Relaxed structures from a DFT study of interstitial Ni at the C core of the basal 90° Shockley partial in SiC (P63mc)

They can include metastable forms and reference structures, such as a clean host or a free molecule. Learned potentials proposed many of the starting structures, and made any amorphous part.

The defect in the dipole's cell (C448NiSi448, charge +2), relaxed in r2SCAN:
897
Lattice="19.5527 -20.1928 -1.5565 17.7566 20.1928 1.5522 0 0 12.3107" pbc="T T T"
C 17.571 -17.966 -0.02
Si 19.361 -17.339 -0.019
C 19.449 -15.448 -0.018
Si 15.938 -14.795 -0.015
Si 21.236 -14.818 -0.019
C 15.971 -12.907 -0.012
C 21.282 -12.918 -0.017
Si 14.208 -12.278 -0.01
Si 19.512 -12.287 -0.014
Si 24.848 -12.303 -0.02
C 14.21 -10.407 -0.008
C 19.524 -10.396 -0.01
C 24.867 -10.395 -0.013
Si 12.436 -9.798 -0.009
Si 17.748 -9.769 -0.008
Si 23.086 -9.753 -0.011
Si 28.435 -9.765 -0.013
C 12.425 -7.926 -0.013
C 17.73 -7.877 -0.004
C 23.082 -7.843 -0.007
C 28.446 -7.835 -0.007
Si 8.888 -7.341 -0.017
Si 14.187 -7.297 -0.007
Si 19.499 -7.243 -0.005
Si 24.864 -7.2 -0.006
Si 30.239 -7.213 -0.015
C 8.896 -5.475 -0.028
C 14.152 -5.419 -0.005
C 19.449 -5.353 -0.001
C 24.837 -5.287 -0.001
C 30.265 -5.293 -0.02
Si 10.666 -4.91 -0.014
Si 5.42 -4.788 -0.014
Si 15.898 -4.759 0
Si 21.213 -4.708 -0.004
Si 32.086 -4.696 -0.013
Si 26.626 -4.625 0.031
C 10.677 -3.064 -0.013
C 5.506 -2.894 -0.014
C 15.803 -2.868 0.005
C 21.101 -2.811 -0.005
C 32.164 -2.788 -0.019
Si 8.961 -2.451 -0.019
Si 14.028 -2.273 0.011
Si 3.781 -2.228 -0.01
Si 19.282 -2.2 0.003
Si 24.657 -2.123 0.015
Si 30.378 -2.118 -0.029
C 13.793 -0.393 0.041
C 3.957 -0.331 -0.01
C 19.069 -0.315 0.008
C 35.997 -0.305 -0.013
Si 17.254 0.307 0.026
C 26.573 -2.687 0.088
C 9.338 -0.562 0.117
Si 11.981 0.136 0.076
Si 27.186 0.546 0.355
Si 8.316 0.264 1.438
Si 25.073 0.54 1.422
C 20.219 -17.977 1.522
Si 22.024 -17.354 1.523
C 22.111 -15.46 1.521
C 16.802 -15.433 1.523
Si 18.581 -14.806 1.521
Si 23.908 -14.838 1.519
C 13.326 -12.885 1.529
C 18.623 -12.912 1.524
C 23.95 -12.931 1.521
Si 16.858 -12.283 1.526
Si 22.175 -12.29 1.523
C 11.553 -10.412 1.532
C 16.865 -10.401 1.529
C 22.193 -10.391 1.527
C 27.541 -10.409 1.525
Si 9.777 -9.807 1.531
Si 15.091 -9.783 1.531
Si 20.412 -9.761 1.529
Si 25.762 -9.753 1.526
C 9.774 -7.94 1.523
C 15.074 -7.9 1.533
C 20.398 -7.862 1.533
C 25.767 -7.832 1.531
Si 11.545 -7.344 1.532
Si 16.836 -7.263 1.535
Si 22.174 -7.226 1.532
Si 27.554 -7.193 1.536
C 11.536 -5.483 1.533
C 6.272 -5.435 1.524
C 16.788 -5.378 1.54
C 22.129 -5.33 1.536
C 27.563 -5.271 1.547
Si 8.041 -4.862 1.516
Si 13.278 -4.823 1.54
Si 18.542 -4.73 1.539
Si 23.901 -4.679 1.536
Si 29.389 -4.664 1.533
C 8.09 -2.988 1.504
C 2.897 -2.856 1.532
C 18.429 -2.836 1.542
C 23.788 -2.781 1.538
C 29.456 -2.762 1.532
Si 11.481 -2.429 1.539
Si 6.39 -2.278 1.518
Si 21.951 -2.177 1.538
Si 33.117 -2.18 1.524
C 6.551 -0.378 1.513
C 1.332 -0.313 1.537
C 21.708 -0.292 1.536
C 33.349 -0.284 1.501
Si 3.132 0.313 1.54
Si 19.905 0.329 1.548
Si 35.155 0.337 1.519
Si 29.929 0.4 1.517
C 8.743 2.113 1.47
C 3.331 2.202 1.533
C 19.73 2.22 1.549
Si 10.658 2.651 1.545
Si 5.146 2.819 1.526
Si 21.471 2.87 1.546
Si 31.858 2.897 1.54
C 10.641 4.592 1.542
C 5.232 4.712 1.528
C 16.061 4.701 1.55
C 21.397 4.753 1.55
C 31.919 4.779 1.541
Si 7.038 5.322 1.516
Si 12.439 5.275 1.548
Si 17.834 5.352 1.549
Si 28.426 5.461 1.549
C 7.071 7.236 1.531
C 12.43 7.197 1.546
C 17.796 7.248 1.548
C 28.426 7.323 1.546
Si 10.649 7.843 1.543
Si 16.009 7.862 1.548
Si 21.343 7.894 1.548
C 10.658 9.763 1.544
C 16.008 9.758 1.547
C 21.334 9.773 1.546
C 26.647 9.782 1.545
Si 14.23 10.394 1.546
Si 19.562 10.401 1.546
Si 24.871 10.393 1.546
C 14.255 12.303 1.548
C 19.58 12.293 1.545
C 24.874 12.265 1.542
Si 16.045 12.926 1.547
Si 21.355 12.91 1.544
C 16.101 14.823 1.547
C 21.402 14.796 1.542
Si 17.896 15.451 1.545
C 18.006 17.349 1.546
Si 16.255 17.992 1.546
C 13.233 -2.935 1.55
Si 16.629 -2.224 1.552
Si 27.663 -2.105 1.601
Ni 10.562 -0.456 1.64
C 16.396 -0.34 1.57
Si 14.566 0.267 1.603
C 14.373 2.156 1.565
C 30.082 2.288 1.555
C 24.916 2.386 1.555
Si 16.149 2.812 1.556
Si 26.664 2.999 1.6
C 26.665 4.849 1.574
Si 23.146 5.41 1.554
C 23.12 7.288 1.551
Si 26.652 7.92 1.552
C 28.156 -0.243 1.717
C 9.084 -0.52 2.899
Si 8.963 -2.366 3.027
Si 24.692 -2.125 3.047
C 30.799 -0.253 3.015
C 24.418 -0.239 3.006
Si 7.867 2.782 3.036
C 17.566 -17.965 3.058
Si 19.357 -17.337 3.059
C 19.446 -15.446 3.06
Si 15.948 -14.782 3.063
Si 21.233 -14.816 3.058
C 15.977 -12.9 3.066
C 21.28 -12.916 3.061
Si 14.211 -12.28 3.07
Si 19.51 -12.286 3.064
Si 24.849 -12.301 3.06
C 14.212 -10.409 3.071
C 19.523 -10.395 3.068
C 24.867 -10.393 3.065
Si 12.439 -9.803 3.071
Si 17.746 -9.77 3.07
Si 23.086 -9.753 3.066
Si 28.436 -9.762 3.067
C 12.429 -7.936 3.07
C 17.728 -7.878 3.074
C 23.082 -7.843 3.07
C 28.446 -7.833 3.075
Si 8.894 -7.346 3.062
Si 14.188 -7.299 3.074
Si 19.498 -7.244 3.073
Si 24.864 -7.201 3.07
Si 30.239 -7.212 3.076
C 8.905 -5.484 3.051
C 14.154 -5.424 3.08
C 19.447 -5.354 3.077
C 24.839 -5.289 3.072
C 30.267 -5.293 3.084
Si 10.666 -4.891 3.078
Si 5.426 -4.785 3.064
Si 15.895 -4.757 3.082
Si 21.211 -4.71 3.075
Si 32.092 -4.703 3.073
Si 26.628 -4.627 3.076
C 10.68 -3.028 3.1
C 5.522 -2.889 3.062
C 15.795 -2.864 3.091
C 21.095 -2.815 3.076
C 32.181 -2.804 3.076
C 26.579 -2.69 3.076
Si 14.009 -2.269 3.111
Si 3.795 -2.228 3.071
Si 19.279 -2.202 3.081
Si 30.41 -2.123 3.069
C 3.985 -0.331 3.08
C 19.061 -0.317 3.08
C 35.993 -0.303 3.067
Si 0.494 0.325 3.08
Si 5.784 0.283 3.091
Si 17.257 0.307 3.094
Si 22.558 0.364 3.055
Si 32.558 0.365 3.051
C 11.625 2.073 3.11
C 6.03 2.169 3.065
C 17.073 2.198 3.09
C 22.359 2.249 3.086
C 32.703 2.254 3.074
C 27.526 2.376 3.146
Si 13.434 2.755 3.099
Si 18.827 2.843 3.085
Si 24.071 2.937 3.105
Si 34.481 2.872 3.071
Si 29.277 3.001 3.09
C 7.927 4.675 3.055
C 13.36 4.656 3.089
C 18.741 4.729 3.086
C 24.032 4.805 3.103
C 29.298 4.849 3.083
Si 9.744 5.269 3.078
Si 15.147 5.322 3.088
Si 20.5 5.378 3.087
Si 31.07 5.436 3.081
Si 25.782 5.451 3.108
C 9.754 7.199 3.081
C 15.116 7.227 3.086
C 20.464 7.266 3.086
C 25.771 7.315 3.094
Si 13.327 7.846 3.084
Si 7.975 7.864 3.075
Si 18.683 7.88 3.085
Si 23.995 7.911 3.089
Si 29.312 7.918 3.085
C 13.332 9.756 3.084
C 18.676 9.768 3.084
C 23.988 9.778 3.084
Si 11.555 10.411 3.083
Si 16.901 10.397 3.084
Si 22.216 10.4 3.084
C 11.572 12.337 3.086
C 16.925 12.297 3.084
C 22.227 12.283 3.082
Si 13.371 12.945 3.084
Si 18.706 12.922 3.084
Si 23.999 12.882 3.081
C 13.416 14.848 3.084
C 18.762 14.813 3.084
Si 20.547 15.439 3.082
Si 15.226 15.464 3.085
C 15.328 17.364 3.083
Si 18.911 17.983 3.086
C 13.694 -0.393 3.159
Si 11.78 0.159 3.324
Si 27.864 0.569 3.429
Si 8.476 0.233 4.439
Si 29.981 0.541 4.486
C 8.786 2.111 4.543
C 20.217 -17.975 4.595
Si 22.02 -17.35 4.596
C 22.108 -15.457 4.596
C 16.799 -15.435 4.601
Si 18.578 -14.807 4.6
Si 23.905 -14.835 4.593
C 13.324 -12.892 4.608
C 18.622 -12.912 4.603
C 23.948 -12.928 4.597
Si 16.858 -12.283 4.606
Si 22.174 -12.288 4.6
C 11.555 -10.414 4.61
C 16.864 -10.401 4.609
C 22.192 -10.39 4.605
C 27.541 -10.406 4.603
Si 9.778 -9.812 4.608
Si 15.091 -9.782 4.611
Si 20.412 -9.76 4.607
Si 25.762 -9.75 4.604
C 9.776 -7.95 4.599
C 15.074 -7.9 4.615
C 20.4 -7.86 4.611
C 25.766 -7.828 4.609
Si 11.546 -7.347 4.609
Si 16.835 -7.263 4.614
Si 22.176 -7.223 4.61
Si 27.549 -7.183 4.614
C 11.537 -5.491 4.614
C 6.276 -5.442 4.597
C 16.788 -5.378 4.619
C 22.136 -5.325 4.612
C 27.54 -5.247 4.626
Si 8.047 -4.863 4.587
Si 13.275 -4.82 4.625
Si 18.542 -4.73 4.617
Si 23.912 -4.671 4.61
Si 29.344 -4.614 4.609
C 8.108 -2.997 4.554
C 2.898 -2.855 4.608
C 13.225 -2.94 4.644
C 18.431 -2.837 4.621
C 23.822 -2.765 4.603
C 29.34 -2.636 4.605
Si 6.422 -2.276 4.596
Si 16.634 -2.224 4.629
Si 21.964 -2.175 4.608
Si 33.128 -2.18 4.605
C 6.667 -0.377 4.614
C 1.357 -0.313 4.622
C 16.421 -0.338 4.631
C 21.712 -0.293 4.587
C 33.352 -0.285 4.602
Si 3.176 0.309 4.637
Si 19.906 0.33 4.608
Si 35.154 0.338 4.608
Si 25.121 0.395 4.598
C 3.35 2.199 4.622
C 14.394 2.167 4.63
C 19.726 2.22 4.622
C 24.96 2.288 4.634
C 30.134 2.386 4.62
Si 10.675 2.687 4.628
Si 5.174 2.803 4.624
Si 16.161 2.819 4.627
Si 21.465 2.87 4.622
Si 31.89 2.938 4.615
C 10.651 4.616 4.624
C 5.241 4.704 4.616
C 16.069 4.708 4.625
C 21.395 4.754 4.625
C 26.663 4.836 4.649
C 31.937 4.806 4.617
Si 7.046 5.321 4.607
Si 12.448 5.289 4.626
Si 17.838 5.356 4.624
Si 23.141 5.422 4.63
Si 28.426 5.45 4.632
C 7.073 7.237 4.614
C 12.434 7.207 4.625
C 17.799 7.25 4.624
C 23.117 7.295 4.628
C 28.427 7.316 4.626
Si 10.652 7.85 4.619
Si 16.012 7.866 4.623
Si 21.341 7.896 4.625
Si 26.653 7.918 4.63
C 10.659 9.768 4.621
C 16.009 9.762 4.622
C 21.332 9.774 4.623
C 26.648 9.778 4.623
Si 14.231 10.398 4.622
Si 19.561 10.402 4.623
Si 24.872 10.39 4.623
C 14.255 12.307 4.623
C 19.581 12.295 4.622
C 24.876 12.263 4.618
Si 16.045 12.928 4.623
Si 21.356 12.911 4.621
C 16.101 14.824 4.623
C 21.405 14.799 4.62
Si 17.897 15.452 4.622
C 18.006 17.352 4.624
Si 16.253 17.993 4.623
Si 11.465 -2.404 4.681
Si 27.391 -2.075 4.669
Si 14.607 0.276 4.652
Si 26.667 2.98 4.674
C 26.9 -0.235 4.783
C 11.071 -0.584 4.966
C 9.552 -0.557 5.666
Si 9.005 -2.387 6.043
C 17.567 -17.965 6.133
Si 19.356 -17.337 6.132
C 19.446 -15.446 6.136
Si 15.938 -14.795 6.141
Si 21.232 -14.815 6.134
C 15.971 -12.908 6.144
C 21.279 -12.915 6.138
Si 14.209 -12.279 6.146
Si 19.51 -12.285 6.141
Si 24.849 -12.3 6.135
C 14.211 -10.408 6.149
C 19.524 -10.395 6.145
C 24.867 -10.392 6.142
Si 17.747 -9.768 6.148
Si 23.086 -9.752 6.144
Si 28.436 -9.761 6.143
C 23.082 -7.842 6.148
C 28.447 -7.832 6.148
Si 8.892 -7.358 6.135
Si 24.863 -7.199 6.149
Si 30.239 -7.211 6.14
C 8.905 -5.51 6.119
C 30.265 -5.292 6.135
Si 5.42 -4.802 6.131
Si 32.086 -4.696 6.143
C 5.508 -2.914 6.117
C 21.103 -2.811 6.149
C 32.164 -2.788 6.136
Si 3.801 -2.231 6.146
Si 30.378 -2.118 6.126
C 24.259 -0.26 6.11
C 36.002 -0.304 6.14
C 30.639 -0.222 6.079
Si 0.492 0.326 6.149
Si 22.501 0.358 6.137
Si 32.498 0.372 6.121
Si 7.946 2.746 6.114
C 7.949 4.66 6.14
Si 12.437 -9.801 6.151
C 12.426 -7.931 6.154
C 17.73 -7.876 6.151
Si 14.186 -7.295 6.156
Si 19.499 -7.243 6.15
C 14.153 -5.419 6.164
C 19.45 -5.353 6.154
C 24.837 -5.286 6.155
Si 10.663 -4.91 6.16
Si 15.896 -4.757 6.161
Si 21.214 -4.708 6.151
Si 26.626 -4.625 6.186
C 10.675 -3.084 6.185
C 15.805 -2.865 6.172
C 26.573 -2.686 6.243
Si 14.027 -2.264 6.181
Si 19.285 -2.2 6.156
Si 24.657 -2.123 6.17
C 13.828 -0.375 6.206
C 4.063 -0.337 6.185
C 19.077 -0.314 6.156
Si 5.937 0.253 6.212
Si 17.266 0.31 6.169
C 11.697 2.112 6.164
C 6.091 2.151 6.166
C 17.074 2.201 6.168
C 22.35 2.249 6.158
C 32.692 2.255 6.151
C 27.514 2.357 6.224
Si 13.474 2.792 6.165
Si 18.83 2.843 6.164
Si 24.067 2.94 6.156
Si 34.476 2.87 6.15
Si 29.269 2.953 6.176
C 13.383 4.683 6.164
C 18.742 4.73 6.164
C 24.029 4.806 6.163
C 29.293 4.821 6.169
Si 9.756 5.289 6.156
Si 15.162 5.336 6.163
Si 20.501 5.377 6.164
Si 25.782 5.448 6.182
Si 31.064 5.426 6.159
C 9.757 7.212 6.159
C 15.125 7.237 6.163
C 20.465 7.266 6.164
C 25.771 7.313 6.171
Si 7.976 7.871 6.153
Si 13.335 7.856 6.16
Si 18.684 7.881 6.163
Si 23.995 7.909 6.167
Si 29.313 7.918 6.163
C 13.336 9.761 6.161
C 18.676 9.768 6.162
C 23.988 9.776 6.162
Si 11.558 10.41 6.161
Si 16.901 10.398 6.162
Si 22.216 10.398 6.161
C 11.578 12.328 6.164
C 16.924 12.298 6.162
C 22.227 12.281 6.159
Si 13.374 12.943 6.164
Si 18.706 12.922 6.161
Si 24 12.878 6.156
C 13.422 14.844 6.166
C 18.762 14.813 6.16
Si 20.547 15.439 6.159
Si 15.229 15.462 6.163
C 15.335 17.363 6.163
Si 18.916 17.983 6.163
Si 12.041 0.22 6.281
Si 27.185 0.545 6.511
Si 9.46 0.224 7.4
Si 8.038 -4.88 7.635
C 8.077 -3.031 7.562
Si 25.073 0.54 7.577
C 8.98 2.114 7.59
C 20.213 -17.977 7.669
Si 22.016 -17.35 7.665
C 22.107 -15.457 7.67
C 16.802 -15.434 7.678
Si 18.58 -14.806 7.676
Si 23.904 -14.834 7.663
C 13.326 -12.886 7.685
C 18.622 -12.912 7.68
C 23.947 -12.928 7.672
Si 16.858 -12.283 7.682
Si 22.174 -12.288 7.677
C 11.552 -10.414 7.689
C 16.865 -10.401 7.685
C 22.192 -10.39 7.682
C 27.542 -10.407 7.68
Si 9.777 -9.807 7.689
Si 15.092 -9.783 7.688
Si 20.411 -9.761 7.685
Si 25.763 -9.752 7.681
C 9.773 -7.941 7.683
C 15.076 -7.901 7.691
C 20.399 -7.862 7.689
C 25.767 -7.831 7.687
Si 11.543 -7.338 7.695
Si 16.838 -7.263 7.691
Si 22.174 -7.226 7.688
Si 27.554 -7.192 7.692
C 11.529 -5.477 7.704
C 6.264 -5.448 7.674
C 16.792 -5.378 7.697
C 22.129 -5.33 7.691
C 27.563 -5.27 7.703
Si 13.263 -4.799 7.698
Si 18.545 -4.73 7.694
Si 23.901 -4.678 7.692
Si 29.389 -4.664 7.688
C 2.898 -2.864 7.681
C 13.196 -2.907 7.715
C 18.438 -2.836 7.698
C 23.789 -2.781 7.693
C 29.456 -2.762 7.687
Si 6.374 -2.357 7.665
Si 11.429 -2.319 7.7
Si 16.643 -2.222 7.706
Si 21.953 -2.177 7.693
Si 33.116 -2.18 7.678
C 1.34 -0.314 7.684
C 16.439 -0.335 7.718
C 21.708 -0.293 7.69
C 33.346 -0.284 7.654
Si 3.146 0.309 7.685
Si 14.639 0.286 7.738
Si 19.906 0.33 7.701
Si 35.151 0.337 7.669
Si 29.928 0.4 7.672
C 3.341 2.201 7.686
C 14.398 2.176 7.716
C 19.729 2.221 7.704
C 30.081 2.288 7.711
C 24.915 2.386 7.71
Si 5.167 2.809 7.676
Si 10.766 2.77 7.685
Si 16.166 2.825 7.709
Si 21.47 2.871 7.701
Si 31.857 2.896 7.696
C 5.239 4.708 7.683
C 10.691 4.665 7.697
C 16.072 4.713 7.705
C 21.397 4.753 7.705
C 26.665 4.849 7.73
C 31.919 4.778 7.697
Si 7.045 5.323 7.668
Si 12.474 5.318 7.703
Si 17.841 5.358 7.703
Si 23.146 5.41 7.71
Si 28.426 5.461 7.704
C 7.073 7.239 7.687
C 12.445 7.225 7.701
C 17.801 7.252 7.703
C 23.121 7.288 7.707
C 28.427 7.322 7.701
Si 10.656 7.853 7.699
Si 16.015 7.869 7.702
Si 21.343 7.893 7.703
Si 26.652 7.919 7.708
C 10.66 9.77 7.701
C 16.01 9.763 7.702
C 21.333 9.771 7.7
C 26.647 9.779 7.702
Si 14.232 10.398 7.702
Si 19.561 10.399 7.701
Si 24.87 10.388 7.7
C 14.256 12.306 7.703
C 19.579 12.291 7.7
C 24.872 12.258 7.695
Si 16.045 12.927 7.702
Si 21.354 12.906 7.698
C 16.101 14.823 7.701
C 21.4 14.79 7.694
Si 17.897 15.45 7.7
C 18.008 17.348 7.7
Si 16.256 17.992 7.7
Si 27.663 -2.104 7.757
C 6.729 -0.515 7.837
C 11.204 -0.428 7.787
Si 26.663 2.999 7.755
C 28.156 -0.243 7.873
C 8.216 -0.507 8.536
Si 8.814 -2.338 9.09
Si 7.931 2.746 9.121
C 17.566 -17.966 9.213
Si 19.356 -17.339 9.211
C 19.446 -15.447 9.214
Si 15.948 -14.783 9.219
Si 21.233 -14.816 9.211
C 15.977 -12.9 9.222
C 21.28 -12.916 9.216
Si 14.21 -12.281 9.225
Si 19.51 -12.286 9.219
Si 24.849 -12.303 9.211
C 14.212 -10.41 9.227
C 19.524 -10.396 9.223
C 24.868 -10.394 9.219
Si 12.439 -9.802 9.227
Si 17.747 -9.77 9.225
Si 23.086 -9.753 9.222
Si 28.436 -9.763 9.223
C 12.431 -7.935 9.226
C 17.731 -7.878 9.229
C 23.082 -7.843 9.226
C 28.446 -7.834 9.231
Si 8.888 -7.335 9.217
Si 14.188 -7.294 9.228
Si 19.499 -7.244 9.228
Si 24.864 -7.201 9.226
Si 30.239 -7.212 9.233
C 8.886 -5.469 9.202
C 14.154 -5.414 9.231
C 19.45 -5.354 9.232
C 24.839 -5.289 9.227
C 30.267 -5.293 9.24
Si 5.417 -4.808 9.221
Si 10.63 -4.843 9.212
Si 15.897 -4.755 9.234
Si 21.213 -4.71 9.231
Si 32.092 -4.703 9.228
Si 26.628 -4.627 9.232
C 5.508 -2.927 9.224
C 10.582 -2.944 9.217
C 15.801 -2.861 9.242
C 21.099 -2.816 9.232
C 32.181 -2.804 9.231
C 26.579 -2.69 9.232
Si 14.023 -2.254 9.243
Si 3.786 -2.244 9.222
Si 19.285 -2.201 9.238
Si 24.691 -2.125 9.203
Si 30.41 -2.123 9.225
C 3.954 -0.344 9.232
C 19.069 -0.316 9.239
C 30.799 -0.253 9.171
C 35.986 -0.303 9.215
C 24.417 -0.239 9.162
Si 5.737 0.248 9.232
Si 0.482 0.325 9.221
Si 22.557 0.364 9.211
Si 32.558 0.365 9.206
C 6.055 2.141 9.197
C 17.075 2.202 9.25
C 22.358 2.249 9.242
C 32.703 2.254 9.229
Si 18.829 2.846 9.243
Si 34.48 2.872 9.225
Si 29.277 3.001 9.245
C 7.946 4.654 9.188
C 13.382 4.681 9.245
C 18.742 4.731 9.243
C 29.298 4.849 9.239
Si 9.757 5.28 9.228
Si 15.161 5.336 9.245
Si 20.501 5.378 9.243
Si 31.07 5.436 9.236
C 9.756 7.205 9.237
C 15.124 7.237 9.242
C 20.465 7.266 9.243
Si 7.976 7.869 9.228
Si 13.334 7.856 9.243
Si 18.684 7.88 9.242
Si 23.995 7.91 9.246
Si 29.312 7.917 9.242
C 13.334 9.762 9.243
C 18.676 9.767 9.241
C 23.987 9.777 9.241
Si 11.556 10.413 9.241
Si 16.901 10.397 9.241
Si 22.214 10.396 9.24
C 11.572 12.338 9.242
C 16.924 12.297 9.241
C 22.223 12.277 9.237
Si 13.371 12.945 9.241
Si 18.705 12.919 9.239
Si 23.995 12.874 9.233
C 13.416 14.848 9.24
C 18.761 14.81 9.238
Si 20.546 15.432 9.234
Si 15.226 15.463 9.239
C 15.327 17.364 9.237
Si 18.914 17.981 9.236
C 13.79 -0.368 9.281
Si 11.976 0.232 9.272
Si 17.27 0.311 9.254
C 11.685 2.119 9.252
C 27.526 2.376 9.302
Si 13.472 2.79 9.257
Si 24.071 2.936 9.261
C 24.031 4.805 9.259
Si 25.782 5.451 9.264
C 25.771 7.315 9.251
Si 27.864 0.569 9.584
Si 8.271 0.263 10.252
Si 29.982 0.54 10.642
C 20.217 -17.977 10.749
Si 22.018 -17.351 10.745
C 22.109 -15.458 10.748
Si 23.906 -14.836 10.742
C 23.949 -12.93 10.749
C 11.526 -5.466 10.744
Si 8.036 -4.841 10.738
C 8.089 -2.946 10.724
C 21.712 -0.293 10.746
C 8.767 2.089 10.677
Si 5.156 2.813 10.74
Si 7.044 5.313 10.739
C 16.801 -15.436 10.757
Si 18.58 -14.808 10.756
C 13.323 -12.891 10.764
C 18.623 -12.914 10.758
Si 16.858 -12.283 10.761
Si 22.175 -12.29 10.754
C 11.552 -10.411 10.765
C 16.865 -10.401 10.764
C 22.193 -10.391 10.76
C 27.541 -10.412 10.757
Si 9.777 -9.804 10.764
Si 15.092 -9.782 10.764
Si 20.412 -9.76 10.762
Si 25.763 -9.754 10.759
C 9.772 -7.935 10.756
C 15.075 -7.899 10.766
C 20.401 -7.86 10.766
C 25.766 -7.83 10.765
Si 11.542 -7.334 10.753
Si 16.837 -7.263 10.768
Si 22.177 -7.223 10.766
Si 27.549 -7.184 10.77
C 6.273 -5.436 10.76
C 16.79 -5.378 10.771
C 22.136 -5.325 10.768
C 27.54 -5.247 10.781
Si 13.27 -4.813 10.766
Si 18.544 -4.73 10.771
Si 23.913 -4.672 10.766
Si 29.344 -4.614 10.765
C 2.891 -2.862 10.762
C 13.207 -2.921 10.773
C 18.434 -2.837 10.775
C 23.822 -2.765 10.759
C 29.34 -2.636 10.76
Si 11.442 -2.408 10.759
Si 6.38 -2.277 10.761
Si 16.64 -2.223 10.781
Si 21.964 -2.175 10.765
Si 33.128 -2.18 10.76
Si 27.391 -2.075 10.824
C 11.179 -0.492 10.808
C 6.582 -0.382 10.783
C 1.32 -0.314 10.764
C 16.428 -0.337 10.794
C 33.352 -0.285 10.757
Si 3.114 0.311 10.765
Si 14.623 0.281 10.811
Si 19.905 0.33 10.77
Si 35.153 0.337 10.762
Si 25.121 0.395 10.754
C 3.333 2.2 10.756
C 14.394 2.168 10.799
C 19.725 2.22 10.781
C 24.96 2.288 10.789
C 30.135 2.386 10.776
Si 10.682 2.669 10.764
Si 16.163 2.821 10.791
Si 21.465 2.87 10.779
Si 31.89 2.937 10.771
Si 26.667 2.98 10.829
C 10.649 4.601 10.775
C 5.236 4.708 10.751
C 16.069 4.708 10.784
C 21.395 4.754 10.782
C 26.663 4.836 10.805
C 31.937 4.806 10.773
Si 12.448 5.284 10.781
Si 17.839 5.356 10.783
Si 23.141 5.422 10.787
Si 28.426 5.45 10.788
C 7.073 7.231 10.76
C 12.433 7.203 10.779
C 17.799 7.25 10.781
C 23.117 7.296 10.784
C 28.426 7.316 10.782
Si 10.651 7.847 10.777
Si 16.012 7.866 10.782
Si 21.341 7.896 10.782
Si 26.653 7.919 10.787
C 10.659 9.766 10.778
C 16.009 9.761 10.781
C 21.332 9.773 10.78
C 26.647 9.78 10.78
Si 14.231 10.397 10.781
Si 19.56 10.4 10.78
Si 24.872 10.392 10.779
C 14.255 12.306 10.78
C 19.578 12.29 10.778
C 24.873 12.265 10.774
Si 16.045 12.927 10.779
Si 21.352 12.904 10.776
C 16.1 14.823 10.778
C 21.398 14.787 10.775
Si 17.896 15.45 10.776
C 18.004 17.349 10.774
Si 16.251 17.992 10.775
C 26.899 -0.235 10.938
C 9.779 -0.362 11.118
C 30.641 -0.222 12.235
Si 7.859 2.756 12.238
C 24.26 -0.26 12.266
Si 0.484 0.325 12.307
Si 5.751 0.291 12.289
Si 22.502 0.358 12.294
Si 32.5 0.371 12.278
C 11.643 2.057 12.329
C 6.017 2.171 12.286
C 17.07 2.198 12.33
C 22.351 2.249 12.314
C 32.694 2.254 12.307
Si 13.444 2.761 12.332
Si 18.827 2.841 12.323
Si 24.067 2.94 12.312
Si 34.478 2.869 12.307
Si 29.269 2.954 12.331
C 7.928 4.659 12.276
C 13.362 4.658 12.322
C 18.741 4.728 12.322
C 24.03 4.806 12.318
C 29.293 4.821 12.324
Si 9.742 5.263 12.309
Si 15.149 5.323 12.322
Si 20.5 5.376 12.321
Si 25.782 5.449 12.338
Si 31.063 5.426 12.315
C 9.753 7.195 12.313
C 15.117 7.227 12.319
C 20.464 7.265 12.321
C 25.771 7.314 12.327
Si 13.328 7.844 12.319
Si 7.975 7.862 12.305
Si 18.683 7.879 12.321
Si 23.995 7.911 12.323
Si 29.311 7.92 12.318
C 13.333 9.753 12.319
C 18.675 9.767 12.319
C 23.988 9.778 12.318
Si 11.557 10.406 12.318
Si 16.9 10.396 12.319
Si 22.216 10.399 12.318
C 11.578 12.326 12.32
C 16.923 12.296 12.318
C 22.227 12.283 12.316
Si 13.373 12.942 12.32
Si 18.704 12.92 12.317
Si 24 12.882 12.314
C 13.421 14.844 12.321
C 18.759 14.811 12.316
Si 20.544 15.434 12.314
Si 15.229 15.462 12.318
C 15.335 17.362 12.318
Si 18.907 17.981 12.315
C 27.515 2.357 12.379
